Relaxed crystal structures

Ta2NbN3 (P-6), relaxed in r2SCAN:
{"group": "P-6", "cell": {"a": 5.212, "c": 2.911}, "sites": [["Ta", "1a", 0, 0, 0], ["Nb", "1d", "1/3", "2/3", 0.5], ["Ta", "1f", "2/3", "1/3", 0.5], ["N", "3j", 0.3921, 0.0039, 0]]}
